Relaxed structures from a DFT study of XeF2 adsorbed on bare W(110)

They can include metastable forms and reference structures, such as a clean host or a free molecule. Learned potentials proposed many of the starting structures, and made any amorphous part.

A slab (F2W64Xe), relaxed in r2SCAN+rVV10 with the first 32 atoms held:
67
Lattice="10.9511 0 0 -3.6504 10.3248 0 0 0 28" pbc="T T F"
W 0.913 1.291 5
W 3.65 1.291 5
W 6.388 1.291 5
W 9.126 1.291 5
W 0 3.872 5
W 2.738 3.872 5
W 5.476 3.872 5
W 8.213 3.872 5
W -0.913 6.453 5
W 1.825 6.453 5
W 4.563 6.453 5
W 7.301 6.453 5
W -1.825 9.034 5
W 0.913 9.034 5
W 3.65 9.034 5
W 6.388 9.034 5
W 0 0 7.235
W 2.738 0 7.235
W 5.476 0 7.235
W 8.213 0 7.235
W -0.913 2.581 7.235
W 1.825 2.581 7.235
W 4.563 2.581 7.235
W 7.301 2.581 7.235
W -1.825 5.162 7.235
W 0.913 5.162 7.235
W 3.65 5.162 7.235
W 6.388 5.162 7.235
W -2.738 7.744 7.235
W 0 7.744 7.235
W 2.738 7.744 7.235
W 5.476 7.744 7.235
W 0.915 1.28 9.486
W 3.663 1.295 9.469
W 6.393 1.289 9.478
W 9.134 1.28 9.473
W 0 3.871 9.455
W 2.74 3.878 9.475
W 5.476 3.871 9.479
W 8.213 3.867 9.472
W 7.287 6.45 9.467
W -0.914 6.462 9.482
W 1.816 6.465 9.474
W 4.559 6.456 9.481
W -1.824 9.033 9.518
W 0.907 9.04 9.489
W 3.652 9.033 9.479
W 6.392 9.028 9.492
W 5.469 0.011 11.639
W -0.883 2.573 11.628
W 1.835 2.646 11.604
W 4.578 2.586 11.635
W 7.298 2.569 11.639
W 6.373 5.145 11.626
W 9.115 5.097 11.599
W 0.882 5.17 11.629
W 3.651 5.169 11.635
W 2.706 7.753 11.632
W 4.587 10.322 11.631
W -0.007 0.045 11.69
W 2.787 0.074 11.678
W 0.012 7.703 11.701
W 5.487 7.733 11.663
W 8.175 7.671 11.665
F -1.418 7.791 13.277
F -2.246 10.238 13.273
Xe 5.608 7.774 15.114

A slab (F2W64Xe), relaxed in r2SCAN+rVV10 with the first 32 atoms held:
67
Lattice="10.9511 0 0 -3.6504 10.3248 0 0 0 28" pbc="T T F"
W 0.91 1.29 5
W 3.65 1.29 5
W 6.39 1.29 5
W 9.13 1.29 5
W 0 3.87 5
W 2.74 3.87 5
W 5.48 3.87 5
W 8.21 3.87 5
W -0.91 6.45 5
W 1.82 6.45 5
W 4.56 6.45 5
W 7.3 6.45 5
W -1.82 9.03 5
W 0.91 9.03 5
W 3.65 9.03 5
W 6.39 9.03 5
W 0 0 7.24
W 2.74 0 7.24
W 5.48 0 7.24
W 8.21 0 7.24
W -0.91 2.58 7.24
W 1.82 2.58 7.24
W 4.56 2.58 7.24
W 7.3 2.58 7.24
W -1.82 5.16 7.24
W 0.91 5.16 7.24
W 3.65 5.16 7.24
W 6.39 5.16 7.24
W 0 7.74 7.24
W 2.74 7.74 7.24
W 5.48 7.74 7.24
W 8.211 7.74 7.24
W 0.912 1.29 9.479
W 3.649 1.289 9.48
W 6.384 1.288 9.48
W 9.13 1.288 9.479
W -0.025 3.884 9.496
W 2.735 3.87 9.474
W 5.471 3.874 9.475
W 8.209 3.865 9.474
W 7.324 6.434 9.49
W -0.912 6.452 9.476
W 1.821 6.452 9.479
W 4.54 6.467 9.491
W -1.819 9.031 9.475
W 0.939 9.015 9.5
W 3.655 9.032 9.475
W 6.393 9.028 9.471
W 0.011 0 11.639
W 2.739 0.017 11.629
W 5.49 0.021 11.62
W 8.23 0.01 11.617
W 1.822 2.578 11.643
W 4.556 2.582 11.64
W 7.291 2.571 11.621
W 10.033 2.563 11.629
W 3.642 5.144 11.62
W 6.373 5.147 11.619
W 0.916 5.153 11.606
W 0.002 7.739 11.649
W -2.739 7.758 11.608
W 5.493 7.755 11.619
W 9.117 5.154 11.872
W 2.759 7.744 11.883
F -1.817 5.193 13.763
F 2.809 7.737 13.771
Xe -0.241 7.876 14.858

A slab (F2W64Xe), relaxed in r2SCAN+rVV10 with the first 32 atoms held:
67
Lattice="10.9511 0 0 -3.6504 10.3248 0 0 0 28" pbc="T T F"
W 0.913 1.291 5
W 3.65 1.291 5
W 6.388 1.291 5
W 9.126 1.291 5
W 0 3.872 5
W 2.738 3.872 5
W 5.476 3.872 5
W 8.213 3.872 5
W -0.913 6.453 5
W 1.825 6.453 5
W 4.563 6.453 5
W 7.301 6.453 5
W -1.825 9.034 5
W 0.913 9.034 5
W 3.65 9.034 5
W 6.388 9.034 5
W 0 0 7.235
W 2.738 0 7.235
W 5.476 0 7.235
W 8.213 0 7.235
W -0.913 2.581 7.235
W 1.825 2.581 7.235
W 4.563 2.581 7.235
W 7.301 2.581 7.235
W -1.825 5.162 7.235
W 0.913 5.162 7.235
W 3.65 5.162 7.235
W 6.388 5.162 7.235
W -2.738 7.744 7.235
W 0 7.744 7.235
W 2.738 7.744 7.235
W 5.476 7.744 7.235
W 0.912 1.291 9.48
W 3.646 1.295 9.478
W 6.387 1.291 9.479
W 9.128 1.285 9.48
W -0.006 3.875 9.491
W 2.725 3.876 9.475
W 5.471 3.869 9.472
W 8.213 3.859 9.47
W -0.914 6.454 9.518
W 1.817 6.455 9.488
W 4.561 6.454 9.455
W 7.311 6.453 9.483
W -1.82 9.032 9.488
W 0.915 9.045 9.47
W 3.654 9.037 9.473
W 6.403 9.03 9.473
W 5.476 0.024 11.627
W 8.225 0.013 11.631
W 1.804 2.599 11.641
W 4.551 2.574 11.64
W 7.298 2.565 11.635
W 10.025 2.585 11.642
W 6.327 5.131 11.6
W 3.631 5.176 11.622
W 5.5 7.721 11.617
W 2.798 7.775 11.629
W -3.629 10.305 11.639
W -0.899 10.322 11.638
W 9.069 5.091 11.678
W 0.95 5.161 11.693
W 8.173 7.739 11.703
W 0.04 7.813 11.666
F -2.239 6.42 13.28
F 0.341 6.458 13.265
Xe 2.862 7.725 15.018

A slab (F2W64Xe), relaxed in r2SCAN+rVV10 with the first 32 atoms held:
67
Lattice="10.9511 0 0 -3.6504 10.3248 0 0 0 28" pbc="T T F"
W 0.913 1.291 5
W 3.65 1.291 5
W 6.388 1.291 5
W 9.126 1.291 5
W 0 3.872 5
W 2.738 3.872 5
W 5.476 3.872 5
W 8.213 3.872 5
W -0.913 6.453 5
W 1.825 6.453 5
W 4.563 6.453 5
W 7.301 6.453 5
W -1.825 9.034 5
W 0.913 9.034 5
W 3.65 9.034 5
W 6.388 9.034 5
W 0 0 7.235
W 2.738 0 7.235
W 5.476 0 7.235
W 8.213 0 7.235
W -0.913 2.581 7.235
W 1.825 2.581 7.235
W 4.563 2.581 7.235
W 7.301 2.581 7.235
W -1.825 5.162 7.235
W 0.913 5.162 7.235
W 3.65 5.162 7.235
W 6.388 5.162 7.235
W -2.738 7.744 7.235
W 0 7.744 7.235
W 2.738 7.744 7.235
W 5.476 7.744 7.235
W 0.908 1.292 9.477
W 3.638 1.286 9.469
W 6.386 1.301 9.486
W 9.118 1.301 9.473
W -0.002 3.873 9.479
W 2.743 3.866 9.489
W 5.475 3.873 9.518
W 8.209 3.878 9.492
W -0.908 6.45 9.481
W 1.834 6.441 9.474
W 4.565 6.444 9.482
W 7.314 6.456 9.467
W -1.826 9.035 9.479
W 0.911 9.028 9.475
W 3.65 9.034 9.455
W 6.388 9.039 9.471
W 0.002 0.012 11.639
W 8.184 0.008 11.628
W 1.831 2.57 11.639
W 10.014 2.584 11.631
W 0.944 5.152 11.632
W 0 7.737 11.635
W 2.769 7.736 11.629
W -2.723 7.761 11.626
W 5.486 7.809 11.599
W -0.928 10.319 11.635
W 1.815 10.26 11.604
W 4.514 2.507 11.679
W 7.308 2.537 11.69
W 3.639 5.202 11.701
W 6.426 5.235 11.666
W 9.115 5.173 11.663
F 5.897 2.668 13.273
F 5.068 5.114 13.277
Xe 9.001 5.136 15.113

A slab (F2W64Xe), relaxed in rev-vdW-DF2 with the first 32 atoms held:
67
Lattice="10.9873 0 0 -3.6624 10.3589 0 0 0 28.0924" pbc="T T F"
W 0.916 1.295 5.016
W 3.662 1.295 5.016
W 6.409 1.295 5.016
W 9.156 1.295 5.016
W 0 3.885 5.016
W 2.747 3.885 5.016
W 5.494 3.885 5.016
W 8.24 3.885 5.016
W -0.916 6.474 5.016
W 1.831 6.474 5.016
W 4.578 6.474 5.016
W 7.325 6.474 5.016
W -1.831 9.064 5.016
W 0.916 9.064 5.016
W 3.662 9.064 5.016
W 6.409 9.064 5.016
W 0 0 7.259
W 2.747 0 7.259
W 5.494 0 7.259
W 8.24 0 7.259
W -0.916 2.59 7.259
W 1.831 2.59 7.259
W 4.578 2.59 7.259
W 7.325 2.59 7.259
W -1.831 5.179 7.259
W 0.916 5.179 7.259
W 3.662 5.179 7.259
W 6.409 5.179 7.259
W -2.747 7.77 7.259
W 0 7.77 7.259
W 2.747 7.77 7.259
W 5.494 7.77 7.259
W 0.915 1.295 9.507
W 3.658 1.299 9.505
W 6.408 1.296 9.507
W 9.159 1.289 9.507
W -0.006 3.888 9.517
W 2.733 3.889 9.503
W 5.489 3.882 9.499
W 8.24 3.871 9.497
W -0.917 6.474 9.543
W 1.823 6.476 9.515
W 4.576 6.475 9.483
W 7.335 6.475 9.51
W -1.826 9.062 9.515
W 0.917 9.076 9.497
W 3.667 9.066 9.5
W 6.424 9.059 9.501
W 6.346 5.145 11.633
W 2.762 -0.001 11.672
W 5.496 0.024 11.662
W 8.254 0.011 11.665
W 1.809 2.608 11.674
W 4.565 2.583 11.672
W 7.32 2.572 11.668
W 10.056 2.592 11.674
W 9.11 5.109 11.699
W 0.958 5.18 11.727
W 3.644 5.194 11.657
W 5.515 7.748 11.652
W 0.033 7.837 11.692
W 2.808 7.803 11.655
W 8.196 7.764 11.734
W -3.64 10.339 11.672
F -2.27 6.438 13.329
F 0.372 6.486 13.319
Xe 2.922 7.785 15.136

A slab (F2W64Xe), relaxed in vdW-DF2 with the first 32 atoms held:
67
Lattice="11.2424 0 0 -3.7475 10.5994 0 0 0 28.7448" pbc="T T F"
W 0.937 1.325 5.133
W 3.747 1.325 5.133
W 6.558 1.325 5.133
W 9.369 1.325 5.133
W 0 3.975 5.133
W 2.811 3.975 5.133
W 5.622 3.975 5.133
W 8.431 3.975 5.133
W -0.937 6.625 5.133
W 1.873 6.625 5.133
W 4.684 6.625 5.133
W 7.495 6.625 5.133
W -1.874 9.274 5.133
W 0.937 9.274 5.133
W 3.747 9.274 5.133
W 6.558 9.274 5.133
W 0 0 7.428
W 2.811 0 7.428
W 5.622 0 7.428
W 8.431 0 7.428
W -0.937 2.65 7.428
W 1.873 2.65 7.428
W 4.684 2.65 7.428
W 7.495 2.65 7.428
W -1.874 5.299 7.428
W 0.937 5.299 7.428
W 3.747 5.299 7.428
W 6.558 5.299 7.428
W -2.811 7.95 7.428
W 0 7.95 7.428
W 2.811 7.95 7.428
W 5.622 7.95 7.428
W 0.937 1.325 9.731
W 3.743 1.33 9.73
W 6.558 1.325 9.731
W 9.372 1.319 9.731
W -0.005 3.978 9.742
W 2.796 3.98 9.725
W 5.617 3.973 9.723
W 8.433 3.961 9.72
W 1.863 6.623 9.74
W 4.684 6.624 9.704
W 7.507 6.627 9.739
W -1.869 9.272 9.741
W 0.935 9.288 9.719
W 3.752 9.276 9.723
W 6.573 9.269 9.724
W -0.937 6.625 9.777
W 2.832 0.002 11.947
W 5.628 0.028 11.941
W 8.446 0.01 11.945
W 4.671 2.642 11.948
W 7.488 2.624 11.944
W 10.284 2.648 11.948
W 1.847 2.673 11.949
W 3.729 5.321 11.934
W 6.488 5.257 11.906
W 5.642 7.925 11.933
W 2.881 7.992 11.909
W -3.721 10.576 11.948
W 9.314 5.198 11.978
W 0.996 5.285 12.006
W 8.373 7.963 12.009
W 0.05 8.05 11.973
F -2.296 6.596 13.614
F 0.408 6.649 13.611
Xe 2.865 7.872 15.973
